Relaxed structures: P-4m2 CdZnTe2(100) [zincblende (110)] on F-43m InSb(110)

1 cell of CdZnTe2(100) on 1 of InSb(110), with [010] along [1-10]; the film is strained by +4.2% and +2.3% in the plane and −2.0% along its normal. The learned potential PET-MAD placed the film on the substrate, for up to three pairs of terminations. DFT then relaxed up to 6 Å on each side of the interface, with the rest of the substrate held and the rest of the film rigid, and the same atoms of each slab alone.

The strained slab of P-4m2 CdZnTe2(100) [zincblende (110)] alone (5 Cd, 10 Te and 5 Zn atoms), relaxed in r2SCAN+rVV10:
20
Lattice="4.6157 0 0 0 6.5275 0 0 0 33.6" pbc="T T F"
Te 4.597 4.895 6.905
Zn 2.288 3.818 7.654
Cd 4.602 0.093 9.146
Te 2.291 1.784 9.299
Zn 2.29 3.374 11.449
Te 4.597 4.823 11.388
Cd 4.601 0.1 13.581
Te 2.293 1.798 13.582
Zn 2.295 3.349 15.753
Te 4.601 4.798 15.752
Cd 4.601 0.1 17.922
Te 2.293 1.798 17.923
Zn 2.295 3.349 20.094
Te 4.601 4.798 20.093
Cd 4.601 0.1 22.262
Te 2.293 1.798 22.264
Te 4.596 4.792 24.448
Zn 2.291 3.339 24.471
Cd 4.595 0.569 26.009
Te 2.288 1.953 26.695

The interface (5 Cd, 10 In, 10 Sb, 10 Te and 5 Zn atoms), relaxed in r2SCAN+rVV10:
40
Lattice="4.6157 0 0 0 6.5275 0 0 0 56" pbc="T T F"
Sb 0 5.098 6.512
In 2.305 3.734 7.329
In 0.006 6.472 9.013
Sb 2.314 1.583 9.107
In 2.308 3.264 11.382
Sb 0 4.896 11.382
In 0 0 13.69
Sb 2.308 1.632 13.69
In 2.308 3.264 15.997
Sb 0 4.896 15.997
In 0 0 18.305
Sb 2.308 1.632 18.305
In 2.308 3.264 20.613
Sb 0 4.896 20.613
In 0 0 22.921
Sb 2.308 1.632 22.921
In 2.301 3.259 25.218
Sb 4.61 4.889 25.224
In 4.608 0.087 27.459
Sb 2.302 1.686 27.533
Cd 2.306 3.351 29.758
Te 4.613 5.052 29.879
Zn 4.614 0.141 32.005
Te 2.305 1.565 31.972
Cd 2.313 3.4 34.146
Te 0.003 5.086 34.14
Zn 0.002 0.116 36.301
Te 2.309 1.565 36.3
Cd 2.309 3.394 38.47
Te 0.001 5.092 38.471
Zn 0.002 0.116 40.642
Te 2.309 1.565 40.641
Cd 2.309 3.394 42.81
Te 0.001 5.092 42.812
Zn 0.002 0.116 44.982
Te 2.309 1.565 44.982
Te 0.004 5.045 47.112
Cd 2.314 3.348 47.229
Zn 4.614 0.564 48.748
Te 2.309 1.65 49.488

The strained slab of P-4m2 CdZnTe2(100) [zincblende (110)] alone (5 Cd, 10 Te and 5 Zn atoms), relaxed in r2SCAN+rVV10:
20
Lattice="4.6157 0 0 0 6.5275 0 0 0 33.6" pbc="T T F"
Te 4.615 5.263 6.911
Cd 2.305 3.887 7.606
Zn 4.615 0.136 9.125
Te 2.305 1.583 9.167
Te 0.004 5.113 11.326
Cd 2.313 3.412 11.367
Zn 0.002 0.116 13.502
Te 2.309 1.565 13.502
Cd 2.309 3.394 15.671
Te 0.001 5.092 15.672
Zn 0.002 0.116 17.843
Te 2.309 1.565 17.842
Cd 2.309 3.394 20.011
Te 0.001 5.092 20.013
Zn 0.002 0.116 22.184
Te 2.309 1.565 22.183
Te 0.004 5.045 24.313
Cd 2.314 3.348 24.43
Zn 4.614 0.564 25.949
Te 2.309 1.65 26.689
